Relaxed surfaces of ZnAl17Pt9 (I-4m2)

Miller indices refer to the conventional cell with roughly a = 12.6 Å, c = 5.9 Å. A slab's termination, or an adsorbate's site, needn't be the most stable one. Unless it was free, the lattice is the bulk crystal's, which may come from another functional.

A (301) slab (51 Al, 27 Pt and 3 Zn atoms), relaxed in r2SCAN with the first 27 atoms held:
81
Lattice="12.5227 0 0 6.2613 10.8452 0 0 0 22.7537" pbc="T T F"
Al 4.187 0.007 10.518
Al 8.336 0.007 10.518
Al 12.523 0.003 10.527
Al 6.261 3.615 10.528
Al 10.438 3.613 10.527
Al 14.607 3.613 10.527
Al 4.187 7.223 10.539
Al 8.336 7.223 10.539
Al 12.523 7.23 10.532
Pt 2.088 1.204 11.382
Pt 6.261 1.206 11.419
Pt 10.434 1.204 11.382
Pt 4.143 4.802 11.368
Pt 8.379 4.802 11.368
Pt 12.523 4.82 11.381
Pt 10.434 8.436 11.38
Pt 14.611 8.436 11.38
Pt 6.261 8.471 11.368
Al 4.171 2.408 12.235
Al 8.352 2.408 12.235
Al 12.523 2.408 12.231
Zn 6.261 6.025 12.233
Al 10.435 6.027 12.234
Al 14.61 6.027 12.234
Al 8.352 9.642 12.23
Al 12.523 9.638 12.231
Al 16.693 9.642 12.23
Al 4.194 2.396 7.448
Al 8.329 2.396 7.448
Al 12.523 2.409 7.381
Al 6.261 6.043 7.386
Al 10.438 6.024 7.397
Al 14.607 6.024 7.397
Al 8.333 9.633 7.37
Al 16.713 9.633 7.37
Al 12.523 9.665 7.441
Pt 0 0 8.003
Pt 2.089 3.611 8.019
Pt 10.433 3.611 8.019
Pt 6.261 3.66 8.009
Pt 4.174 7.231 8.017
Pt 8.348 7.231 8.017
Pt 12.523 7.233 8.024
Pt 10.394 10.822 8.003
Pt 14.651 10.822 8.003
Al 2.073 1.199 8.836
Zn 6.261 1.202 8.814
Al 10.45 1.199 8.836
Al 4.17 4.829 8.825
Al 8.353 4.829 8.825
Al 12.523 4.817 8.823
Al 6.261 8.441 8.835
Al 10.427 8.429 8.831
Al 14.619 8.429 8.831
Al 6.261 1.209 13.924
Al 4.192 4.827 13.92
Al 8.331 4.827 13.92
Al 12.523 4.834 13.932
Al 6.261 8.429 13.939
Al 10.446 8.432 13.927
Al 14.6 8.432 13.927
Al 2.08 1.201 13.951
Al 10.443 1.201 13.951
Pt 4.177 2.413 14.75
Pt 8.345 2.413 14.75
Pt 12.523 2.46 14.724
Pt 10.437 6.03 14.749
Pt 14.608 6.03 14.749
Pt 8.39 9.616 14.726
Pt 16.656 9.616 14.726
Pt 6.261 6.026 14.8
Pt 12.523 9.638 14.751
Zn 6.261 10.844 15.301
Al 4.191 0.007 15.374
Al 8.332 0.007 15.374
Al 2.102 3.629 15.363
Al 6.261 3.613 15.389
Al 10.42 3.629 15.363
Al 4.168 7.216 15.372
Al 8.355 7.216 15.372
Al 12.523 7.231 15.387

A (100) slab (34 Al, 18 Pt and 2 Zn atoms), relaxed in r2SCAN with the first 18 atoms held:
54
Lattice="5.9035 0 0 0 12.5227 0 0 0 24.668" pbc="T T F"
Al 2.954 0 11.287
Al 5.901 0 11.284
Pt 4.428 2.088 11.283
Al 0 4.171 11.281
Al 2.952 4.187 11.297
Pt 4.45 6.261 11.253
Al 2.952 8.336 11.297
Al 0 8.352 11.281
Pt 4.428 10.434 11.283
Pt 1.476 0 13.371
Al 2.954 2.087 13.371
Al 5.901 2.084 13.371
Pt 1.453 4.143 13.371
Al 0 6.261 13.371
Zn 2.952 6.261 13.371
Pt 1.453 8.379 13.371
Al 2.954 10.435 13.371
Al 5.901 10.438 13.371
Al 3.082 0 7.23
Zn 5.834 0 7.176
Pt 4.393 2.128 7.189
Al 3.026 4.188 7.194
Al 5.822 4.186 7.204
Pt 4.428 6.261 7.177
Al 3.026 8.335 7.194
Al 5.822 8.336 7.204
Pt 4.393 10.395 7.189
Pt 1.499 0 9.171
Al 2.959 2.097 9.225
Al 5.89 2.079 9.206
Pt 1.475 4.175 9.159
Al 2.962 6.261 9.214
Al 5.894 6.261 9.211
Pt 1.475 8.347 9.159
Al 2.959 10.426 9.225
Al 5.89 10.444 9.206
Al 0.012 0 15.445
Al 2.941 0 15.443
Al 0.017 4.172 15.45
Al 2.944 4.189 15.43
Al 2.944 8.334 15.43
Al 0.017 8.351 15.45
Pt 4.429 2.09 15.498
Pt 4.46 6.261 15.532
Pt 4.429 10.433 15.498
Pt 1.475 0 17.475
Al 0.088 2.09 17.454
Al 2.874 2.087 17.454
Pt 1.488 4.175 17.474
Al 0.092 6.261 17.469
Al 2.882 6.261 17.463
Pt 1.488 8.348 17.474
Al 0.088 10.433 17.454
Al 2.874 10.435 17.454

A (211) slab (51 Al, 27 Pt and 3 Zn atoms), relaxed in r2SCAN with the first 27 atoms held:
81
Lattice="9.3339 0 0 -2.8004 12.2058 0 0 0 25.7392" pbc="T T F"
Al 2.783 0.639 11.173
Al 1.869 4.712 11.175
Al 0.935 8.78 11.18
Pt 3.733 2.997 11.517
Pt 2.8 7.067 11.516
Pt 1.867 11.136 11.514
Al 5.596 1.284 11.853
Al 4.668 5.352 11.852
Al 3.733 9.424 11.856
Al 8.4 1.927 12.531
Al 7.467 5.983 12.543
Al 6.533 10.077 12.519
Pt 0.028 4.289 12.844
Pt 0.947 0.218 12.905
Pt -0.935 8.351 12.87
Al 1.871 2.571 13.21
Al 0.932 6.64 13.21
Al 0.001 10.705 13.207
Al 4.684 3.216 13.89
Al 3.731 7.283 13.885
Al 2.799 11.346 13.885
Pt 6.52 1.464 14.219
Pt 5.572 5.593 14.22
Pt 4.668 9.637 14.225
Zn 7.467 3.855 14.563
Al 6.533 7.927 14.559
Al 5.6 11.988 14.566
Al 3.872 0.886 7.338
Al 2.924 4.951 7.354
Al 1.989 9.021 7.353
Pt 4.711 3.222 7.511
Pt 3.776 7.289 7.51
Pt 2.848 11.358 7.513
Al 6.523 1.496 7.835
Al 5.584 5.563 7.831
Al 4.648 9.631 7.832
Al 0.101 2.144 8.7
Al -0.84 6.234 8.654
Al -1.771 10.317 8.702
Pt 1.946 0.445 8.811
Pt 0.974 4.505 8.848
Pt 0.042 8.577 8.85
Al 1.9 6.86 9.145
Al 2.842 2.796 9.15
Al 0.982 10.929 9.15
Al 5.591 3.428 9.836
Al 4.659 7.485 9.834
Al 3.746 11.566 9.841
Pt 7.434 1.739 10.135
Pt 6.527 5.778 10.134
Pt 5.58 9.812 10.132
Zn 9.33 0.001 10.51
Al 8.39 4.074 10.514
Al 7.462 8.128 10.521
Al 1.869 0.433 15.23
Al 0.923 4.493 15.222
Al 0.012 8.567 15.218
Pt 2.798 2.783 15.602
Pt 1.876 6.854 15.616
Pt 0.931 10.927 15.602
Al 4.669 1.077 15.9
Al 3.73 5.13 15.897
Al 2.798 9.218 15.894
Al 7.429 1.72 16.573
Al 6.491 5.769 16.599
Al 5.557 9.836 16.611
Pt 8.369 4.063 16.947
Pt 7.451 8.133 16.863
Pt 6.488 12.2 16.902
Al 0.837 2.338 17.091
Al -0.094 6.394 17.071
Al -1.034 10.48 17.08
Al 3.741 2.985 17.908
Al 2.852 7.081 17.906
Al 1.868 11.157 17.905
Pt 5.552 1.279 18.227
Pt 4.595 5.291 18.212
Pt 3.637 9.453 18.212
Al 6.404 3.599 18.385
Zn 5.452 7.678 18.355
Al 4.531 11.768 18.374

A (411) slab (68 Al, 36 Pt and 4 Zn atoms), relaxed in r2SCAN with the first 42 atoms held:
108
Lattice="12.5229 0 0 2.0867 13.6863 0 0 0 24.5875" pbc="T T F"
Zn 2.087 4.138 10.274
Al 6.265 4.14 10.277
Al 10.432 4.135 10.272
Al 2.09 9.231 10.723
Al 6.258 9.231 10.723
Al 10.436 9.219 10.738
Pt 2.087 11.776 10.949
Pt 10.434 11.775 10.949
Pt 6.262 11.777 10.95
Al 4.174 0.633 11.178
Al 8.351 0.635 11.173
Al 12.521 0.638 11.176
Al 4.162 5.719 11.617
Al 8.361 5.738 11.633
Al 12.523 5.729 11.625
Pt 8.317 8.29 11.834
Pt 12.554 8.289 11.833
Pt 4.174 8.274 11.851
Al 4.176 10.82 12.074
Al 8.348 10.825 12.071
Al 12.521 10.823 12.076
Al 2.087 2.239 12.511
Al 6.262 2.229 12.528
Al 10.436 2.224 12.525
Pt 10.436 4.736 12.746
Pt 6.261 4.775 12.749
Pt 2.087 4.784 12.787
Al 2.091 7.323 12.977
Al 6.258 7.318 12.973
Zn 10.436 7.32 12.975
Al 2.084 12.414 13.424
Al 6.261 12.402 13.439
Al 10.438 12.414 13.424
Pt 4.173 1.272 13.649
Pt 8.349 1.273 13.65
Pt 12.524 1.274 13.651
Al 4.176 3.818 13.874
Al 8.347 3.821 13.876
Al 12.523 3.816 13.879
Al 4.187 8.921 14.333
Al 8.348 8.912 14.325
Al 12.51 8.902 14.317
Al 4.195 9.757 7.397
Al 12.538 9.767 7.45
Al 8.346 9.766 7.46
Pt 4.069 12.237 7.543
Pt 8.346 12.215 7.485
Pt 12.718 12.299 7.527
Zn 7.131 0.851 7.746
Al 9.727 0.857 7.692
Al 0.121 0.222 8.257
Al 6.281 6.218 8.337
Al 10.419 6.255 8.341
Pt 2.113 8.678 8.262
Pt 6.262 8.729 8.268
Pt 10.438 8.779 8.281
Al 2.088 6.161 8.374
Al 6.232 11.319 8.426
Al 10.503 11.379 8.38
Al 2.127 11.139 8.518
Al 8.352 2.703 9.092
Al 12.565 2.777 9.172
Pt 4.218 5.166 9.178
Pt 8.356 5.176 9.204
Pt 12.474 5.217 9.183
Al 4.114 2.664 9.259
Al 12.528 7.736 9.347
Al 4.189 7.704 9.364
Al 8.35 7.725 9.364
Pt 2.024 1.496 9.936
Al 4.222 12.708 9.935
Al 8.338 12.751 9.881
Pt 6.246 1.608 10.043
Pt 10.48 1.592 9.982
Al 12.504 12.724 9.959
Al 10.457 0.334 14.646
Pt 4.143 11.458 14.558
Pt 8.455 11.509 14.622
Pt 12.487 11.467 14.633
Al 2.098 0.322 14.715
Al 6.215 0.319 14.656
Al 2.078 5.338 15.236
Al 6.257 5.343 15.232
Al 10.422 5.331 15.241
Pt 2.076 7.881 15.403
Pt 6.26 7.851 15.399
Pt 10.446 7.864 15.446
Zn 6.297 10.398 15.35
Al 2.068 10.344 15.523
Al 10.438 10.291 15.484
Al 8.317 1.91 16.077
Al 4.193 1.718 16.188
Al 12.458 1.694 16.216
Al 4.157 6.834 16.242
Pt 4.175 4.322 16.324
Pt 12.514 4.296 16.322
Al 12.523 6.821 16.265
Al 8.359 6.864 16.28
Pt 8.318 4.368 16.353
Al 10.35 12.835 16.364
Al 3.535 12.185 16.843
Al 13.305 12.242 16.899
Pt 6.375 0.797 17.042
Pt 2.074 0.829 17.142
Pt 10.256 0.769 17.08
Al 2.086 3.308 17.135
Al 6.238 3.279 17.186
Al 10.42 3.299 17.159
